Relaxed structures from a DFT study of acac adsorbed on Al-terminated θ-CuAl2(001)

They can include metastable forms and reference structures, such as a clean host or a free molecule. Learned potentials proposed many of the starting structures, and made any amorphous part.

A slab (Al64C5Cu24H7O2), relaxed in rev-vdW-DF2 with the first 48 atoms held:
102
Lattice="12.0884 0 0 0 12.0884 0 0 0 25" pbc="T T F"
Al 3.979 0.957 6
Al 10.023 0.957 6
Al 0.957 2.065 6
Al 7.001 2.065 6
Al 5.088 3.979 6
Al 11.132 3.979 6
Al 2.065 5.088 6
Al 8.11 5.088 6
Al 3.979 7.001 6
Al 10.023 7.001 6
Al 0.957 8.11 6
Al 7.001 8.11 6
Al 5.088 10.023 6
Al 11.132 10.023 6
Al 2.065 11.132 6
Al 8.11 11.132 6
Cu 0 0 7.218
Cu 6.044 0 7.218
Cu 3.022 3.022 7.218
Cu 9.066 3.022 7.218
Cu 0 6.044 7.218
Cu 6.044 6.044 7.218
Cu 3.022 9.066 7.218
Cu 9.066 9.066 7.218
Al 2.065 0.957 8.435
Al 8.11 0.957 8.435
Al 5.088 2.065 8.435
Al 11.132 2.065 8.435
Al 0.957 3.979 8.435
Al 7.001 3.979 8.435
Al 3.979 5.088 8.435
Al 10.023 5.088 8.435
Al 2.065 7.001 8.435
Al 8.11 7.001 8.435
Al 5.088 8.11 8.435
Al 11.132 8.11 8.435
Al 0.957 10.023 8.435
Al 7.001 10.023 8.435
Al 3.979 11.132 8.435
Al 10.023 11.132 8.435
Cu 0 0 9.653
Cu 6.044 0 9.653
Cu 3.022 3.022 9.653
Cu 9.066 3.022 9.653
Cu 0 6.044 9.653
Cu 6.044 6.044 9.653
Cu 3.022 9.066 9.653
Cu 9.066 9.066 9.653
Al 3.959 0.941 10.796
Al 10.008 0.938 10.804
Al 0.931 2.046 10.797
Al 6.984 2.074 10.776
Al 11.12 3.937 10.797
Al 5.077 3.986 10.816
Al 8.122 5.11 10.8
Al 10.004 6.999 10.797
Al 0.951 8.112 10.801
Al 7.013 8.157 10.8
Al 5.111 10.033 10.807
Al 11.116 10.035 10.835
Al 2.085 11.128 10.806
Al 2.067 5.086 10.862
Al 3.979 6.999 10.854
Al 8.12 11.163 10.876
Cu 6.044 0.018 12.121
Cu 2.948 3.038 12.143
Cu 9.03 2.998 12.121
Cu 0.004 5.947 12.134
Cu 6.042 6.109 12.129
Cu 3.082 9.044 12.131
Cu 0.029 12.019 12.102
Cu 9.117 9.175 12.155
Al 2.087 0.922 13.116
Al 5 2.128 13.093
Al 0.643 3.658 13.074
Al 6.926 4.042 13.073
Al 3.949 5.133 13.129
Al 9.949 5.132 13.085
Al 2.077 6.967 13.119
Al 8.138 7.058 13.1
Al 11.198 8.03 13.072
Al 5.327 8.341 13.069
Al 0.996 9.908 13.083
Al 3.963 11.144 13.122
Al 10.848 1.722 13.295
Al 7.613 1.407 13.382
Al 7.177 10.233 13.365
Al 10.477 10.787 13.618
O 9.968 0.368 14.302
C 8.621 0.528 14.92
O 10.049 9.983 15.248
C 8.04 11.252 15.276
C 8.834 10.163 15.687
H 7.085 11.345 15.81
H 9.204 2.371 15.918
H 8.452 8.095 16.091
C 8.796 1.378 16.173
C 8.299 9.077 16.569
H 7.826 1.535 16.669
H 7.237 9.213 16.804
H 9.483 0.89 16.887
H 8.879 9.07 17.506

A slab (Al64C5Cu24H7O2), relaxed in rev-vdW-DF2 with the first 48 atoms held:
102
Lattice="12.0884 0 0 0 12.0884 0 0 0 25" pbc="T T F"
Al 3.979 0.957 6
Al 10.023 0.957 6
Al 0.957 2.065 6
Al 7.001 2.065 6
Al 5.088 3.979 6
Al 11.132 3.979 6
Al 2.065 5.088 6
Al 8.11 5.088 6
Al 3.979 7.001 6
Al 10.023 7.001 6
Al 0.957 8.11 6
Al 7.001 8.11 6
Al 5.088 10.023 6
Al 11.132 10.023 6
Al 2.065 11.132 6
Al 8.11 11.132 6
Cu 0 0 7.218
Cu 6.044 0 7.218
Cu 3.022 3.022 7.218
Cu 9.066 3.022 7.218
Cu 0 6.044 7.218
Cu 6.044 6.044 7.218
Cu 3.022 9.066 7.218
Cu 9.066 9.066 7.218
Al 2.065 0.957 8.435
Al 8.11 0.957 8.435
Al 5.088 2.065 8.435
Al 11.132 2.065 8.435
Al 0.957 3.979 8.435
Al 7.001 3.979 8.435
Al 3.979 5.088 8.435
Al 10.023 5.088 8.435
Al 2.065 7.001 8.435
Al 8.11 7.001 8.435
Al 5.088 8.11 8.435
Al 11.132 8.11 8.435
Al 0.957 10.023 8.435
Al 7.001 10.023 8.435
Al 3.979 11.132 8.435
Al 10.023 11.132 8.435
Cu 0 0 9.653
Cu 6.044 0 9.653
Cu 3.022 3.022 9.653
Cu 9.066 3.022 9.653
Cu 0 6.044 9.653
Cu 6.044 6.044 9.653
Cu 3.022 9.066 9.653
Cu 9.066 9.066 9.653
Al 3.94 0.928 10.764
Al 0.953 2.061 10.809
Al 5.138 3.944 10.819
Al 11.158 3.939 10.806
Al 2.066 5.091 10.831
Al 8.121 5.106 10.762
Al 3.966 6.999 10.828
Al 10.017 6.995 10.81
Al 0.94 8.13 10.808
Al 6.989 8.116 10.82
Al 5.111 10.025 10.828
Al 11.121 10.034 10.838
Al 2.04 11.14 10.829
Al 8.122 11.158 10.784
Al 10.011 0.974 10.902
Al 7.054 2.033 10.924
Cu 6.067 0.029 12.13
Cu 3.035 3.032 12.135
Cu 9.071 3.036 12.075
Cu 0.004 6.03 12.112
Cu 6.025 6.021 12.144
Cu 9.065 9.031 12.109
Cu 3.039 9.096 12.127
Cu 12.027 0.012 12.174
Al 5.097 2.099 13.026
Al 0.848 3.856 13.061
Al 9.994 5.132 13.056
Al 3.868 5.192 13.064
Al 2.038 7.044 13.134
Al 8.114 6.976 13.115
Al 11.169 8.12 13.099
Al 5.171 8.198 13.085
Al 0.921 9.988 13.107
Al 7.042 10.064 13.14
Al 3.925 11.233 13.079
Al 9.829 11.155 13.054
Al 2.024 0.977 13.151
Al 7.195 4.144 13.205
Al 11.06 2.045 13.347
Al 8.254 1.097 13.608
O 6.187 2.98 14.27
O 9.902 1.79 14.81
C 7.136 2.042 15.05
H 5.525 0.612 15.422
C 9.432 2.711 15.701
C 8.092 2.899 15.804
H 11.165 3.968 15.859
C 6.245 1.236 15.979
C 10.463 3.422 16.513
H 6.865 0.558 16.586
H 7.713 3.595 16.563
H 5.681 1.895 16.663
H 11.063 2.696 17.084
H 9.998 4.133 17.207

A slab (Al64C5Cu24H7O2), relaxed in rev-vdW-DF2 with the first 48 atoms held:
102
Lattice="12.0884 0 0 0 12.0884 0 0 0 25" pbc="T T F"
Al 3.979 0.957 6
Al 10.023 0.957 6
Al 0.957 2.065 6
Al 7.001 2.065 6
Al 5.088 3.979 6
Al 11.132 3.979 6
Al 2.065 5.088 6
Al 8.11 5.088 6
Al 3.979 7.001 6
Al 10.023 7.001 6
Al 0.957 8.11 6
Al 7.001 8.11 6
Al 5.088 10.023 6
Al 11.132 10.023 6
Al 2.065 11.132 6
Al 8.11 11.132 6
Cu 0 0 7.218
Cu 6.044 0 7.218
Cu 3.022 3.022 7.218
Cu 9.066 3.022 7.218
Cu 0 6.044 7.218
Cu 6.044 6.044 7.218
Cu 3.022 9.066 7.218
Cu 9.066 9.066 7.218
Al 2.065 0.957 8.435
Al 8.11 0.957 8.435
Al 5.088 2.065 8.435
Al 11.132 2.065 8.435
Al 0.957 3.979 8.435
Al 7.001 3.979 8.435
Al 3.979 5.088 8.435
Al 10.023 5.088 8.435
Al 2.065 7.001 8.435
Al 8.11 7.001 8.435
Al 5.088 8.11 8.435
Al 11.132 8.11 8.435
Al 0.957 10.023 8.435
Al 7.001 10.023 8.435
Al 3.979 11.132 8.435
Al 10.023 11.132 8.435
Cu 0 0 9.653
Cu 6.044 0 9.653
Cu 3.022 3.022 9.653
Cu 9.066 3.022 9.653
Cu 0 6.044 9.653
Cu 6.044 6.044 9.653
Cu 3.022 9.066 9.653
Cu 9.066 9.066 9.653
Al 3.982 0.93 10.829
Al 10.001 0.915 10.816
Al 0.955 2.073 10.831
Al 6.976 2.108 10.769
Al 5.097 4.007 10.832
Al 11.135 3.978 10.836
Al 2.088 5.104 10.804
Al 8.103 5.093 10.802
Al 3.992 7.013 10.844
Al 9.977 6.977 10.793
Al 0.946 8.122 10.81
Al 5.114 10.011 10.783
Al 11.135 10.021 10.777
Al 2.072 11.139 10.825
Al 7.017 8.12 10.898
Al 8.096 11.099 10.89
Cu 6.086 -0.001 12.121
Cu 3.049 3.002 12.125
Cu 9.083 3.014 12.137
Cu 12.07 6.04 12.11
Cu 2.995 9.062 12.115
Cu 9.059 9.065 12.079
Cu 12.065 0.008 12.156
Cu 6.061 6.109 12.179
Al 8.174 0.938 13.012
Al 9.87 5.227 13.046
Al 2.173 0.855 13.081
Al 5.19 2.137 13.075
Al 11.242 2.173 13.069
Al 1.001 4.007 13.133
Al 3.946 5.116 13.11
Al 2.076 6.958 13.095
Al 11.149 8.12 13.056
Al 5.137 8.298 13.064
Al 0.925 9.991 13.111
Al 7.029 4.028 13.152
Al 4.051 11.076 13.152
Al 10.221 10.878 13.272
Al 8.054 7.124 13.398
Al 7.065 10.056 13.448
O 9.023 11.924 14.257
O 7.887 8.05 14.956
C 8.076 10.943 15.007
H 6.654 0.461 15.442
C 8.822 8.643 15.718
C 8.974 9.998 15.726
H 10.162 6.979 15.916
C 7.277 11.806 15.97
H 9.696 10.425 16.435
C 9.655 7.722 16.556
H 6.6 11.164 16.555
H 7.941 0.252 16.673
H 10.407 8.269 17.137
H 9.006 7.154 17.243

A slab (Al64C5Cu24H7O2), relaxed in rev-vdW-DF2 with the first 48 atoms held:
102
Lattice="12.0884 0 0 0 12.0884 0 0 0 25" pbc="T T F"
Al 3.979 0.957 6
Al 10.023 0.957 6
Al 0.957 2.065 6
Al 7.001 2.065 6
Al 5.088 3.979 6
Al 11.132 3.979 6
Al 2.065 5.088 6
Al 8.11 5.088 6
Al 3.979 7.001 6
Al 10.023 7.001 6
Al 0.957 8.11 6
Al 7.001 8.11 6
Al 5.088 10.023 6
Al 11.132 10.023 6
Al 2.065 11.132 6
Al 8.11 11.132 6
Cu 0 0 7.218
Cu 6.044 0 7.218
Cu 3.022 3.022 7.218
Cu 9.066 3.022 7.218
Cu 0 6.044 7.218
Cu 6.044 6.044 7.218
Cu 3.022 9.066 7.218
Cu 9.066 9.066 7.218
Al 2.065 0.957 8.435
Al 8.11 0.957 8.435
Al 5.088 2.065 8.435
Al 11.132 2.065 8.435
Al 0.957 3.979 8.435
Al 7.001 3.979 8.435
Al 3.979 5.088 8.435
Al 10.023 5.088 8.435
Al 2.065 7.001 8.435
Al 8.11 7.001 8.435
Al 5.088 8.11 8.435
Al 11.132 8.11 8.435
Al 0.957 10.023 8.435
Al 7.001 10.023 8.435
Al 3.979 11.132 8.435
Al 10.023 11.132 8.435
Cu 0 0 9.653
Cu 6.044 0 9.653
Cu 3.022 3.022 9.653
Cu 9.066 3.022 9.653
Cu 0 6.044 9.653
Cu 6.044 6.044 9.653
Cu 3.022 9.066 9.653
Cu 9.066 9.066 9.653
Al 3.957 0.915 10.816
Al 10.026 0.93 10.829
Al 0.931 2.108 10.769
Al 7 2.073 10.831
Al 5.091 3.978 10.836
Al 11.142 4.008 10.832
Al 2.059 5.093 10.801
Al 8.133 5.105 10.804
Al 3.933 6.977 10.792
Al 10.037 7.014 10.845
Al 6.99 8.122 10.809
Al 5.091 10.022 10.778
Al 11.159 10.011 10.784
Al 8.116 11.139 10.825
Al 0.973 8.12 10.897
Al 2.052 11.1 10.889
Cu 0.042 0 12.122
Cu 3.039 3.013 12.137
Cu 9.093 3.002 12.125
Cu 6.027 6.04 12.11
Cu 3.016 9.065 12.078
Cu 9.041 9.062 12.115
Cu 6.02 0.007 12.156
Cu 0.018 6.109 12.18
Al 2.129 0.938 13.012
Al 3.825 5.227 13.044
Al 8.216 0.856 13.081
Al 11.233 2.137 13.075
Al 5.198 2.172 13.069
Al 7.045 4.006 13.133
Al 9.99 5.116 13.11
Al 8.121 6.958 13.095
Al 5.109 8.121 13.052
Al 11.185 8.299 13.065
Al 6.972 9.992 13.112
Al 0.985 4.027 13.151
Al 10.094 11.077 13.151
Al 4.179 10.875 13.277
Al 2.009 7.127 13.401
Al 1.021 10.062 13.442
O 2.979 11.925 14.256
O 1.859 8.039 14.967
C 2.037 10.938 15.005
H 0.614 0.452 15.453
C 2.798 8.64 15.714
C 2.944 9.996 15.717
H 4.164 6.995 15.893
C 1.238 11.794 15.975
H 3.67 10.428 16.419
C 3.651 7.727 16.541
H 0.563 11.147 16.557
H 1.903 0.236 16.68
H 4.401 8.281 17.119
H 3.017 7.146 17.23

A slab (Al64C5Cu24H7O2), relaxed in rev-vdW-DF2 with the first 48 atoms held:
102
Lattice="12.0884 0 0 0 12.0884 0 0 0 25" pbc="T T F"
Al 3.979 0.957 6
Al 10.023 0.957 6
Al 0.957 2.065 6
Al 7.001 2.065 6
Al 5.088 3.979 6
Al 11.132 3.979 6
Al 2.065 5.088 6
Al 8.11 5.088 6
Al 3.979 7.001 6
Al 10.023 7.001 6
Al 0.957 8.11 6
Al 7.001 8.11 6
Al 5.088 10.023 6
Al 11.132 10.023 6
Al 2.065 11.132 6
Al 8.11 11.132 6
Cu 0 0 7.218
Cu 6.044 0 7.218
Cu 3.022 3.022 7.218
Cu 9.066 3.022 7.218
Cu 0 6.044 7.218
Cu 6.044 6.044 7.218
Cu 3.022 9.066 7.218
Cu 9.066 9.066 7.218
Al 2.065 0.957 8.435
Al 8.11 0.957 8.435
Al 5.088 2.065 8.435
Al 11.132 2.065 8.435
Al 0.957 3.979 8.435
Al 7.001 3.979 8.435
Al 3.979 5.088 8.435
Al 10.023 5.088 8.435
Al 2.065 7.001 8.435
Al 8.11 7.001 8.435
Al 5.088 8.11 8.435
Al 11.132 8.11 8.435
Al 0.957 10.023 8.435
Al 7.001 10.023 8.435
Al 3.979 11.132 8.435
Al 10.023 11.132 8.435
Cu 0 0 9.653
Cu 6.044 0 9.653
Cu 3.022 3.022 9.653
Cu 9.066 3.022 9.653
Cu 0 6.044 9.653
Cu 6.044 6.044 9.653
Cu 3.022 9.066 9.653
Cu 9.066 9.066 9.653
Al 3.958 0.938 10.811
Al 0.938 2.068 10.807
Al 6.982 2.083 10.758
Al 5.085 3.978 10.811
Al 11.141 3.951 10.817
Al 2.073 5.096 10.832
Al 8.123 5.108 10.801
Al 3.976 7.005 10.839
Al 10.011 6.99 10.799
Al 0.941 8.129 10.81
Al 6.985 8.136 10.81
Al 5.101 10.023 10.82
Al 11.127 10.03 10.809
Al 2.061 11.145 10.826
Al 9.997 0.953 10.914
Al 8.105 11.138 10.926
Cu 3.012 3.025 12.12
Cu 9.073 3.021 12.123
Cu 0.005 6.044 12.117
Cu 6.034 6.063 12.125
Cu 3.018 9.075 12.125
Cu 9.054 9.06 12.084
Cu 6.05 12.073 12.138
Cu 12.05 0.022 12.15
Al 2.066 0.945 13.121
Al 5.064 2.091 13.091
Al 0.855 3.873 13.054
Al 6.948 3.988 13.057
Al 3.935 5.127 13.107
Al 9.993 5.141 13.077
Al 2.091 6.981 13.106
Al 8.131 6.991 13.104
Al 11.139 8.135 13.088
Al 5.187 8.241 13.074
Al 0.912 9.996 13.103
Al 9.994 11.123 13.127
Al 3.934 11.166 13.112
Al 7.773 1.294 13.296
Al 11.095 2.037 13.361
Al 7.056 10.044 13.393
O 7.836 10.506 14.899
C 8.962 11.365 14.945
O 10.497 1.838 15.076
C 8.44 0.679 15.269
C 9.278 1.77 15.541
H 9.025 3.877 15.813
H 7.508 0.653 15.855
H 10.218 9.847 15.871
C 9.898 10.883 16.061
H 10.792 11.519 16.143
C 8.825 2.938 16.358
H 7.762 2.878 16.622
H 9.355 10.901 17.024
H 9.425 2.974 17.283
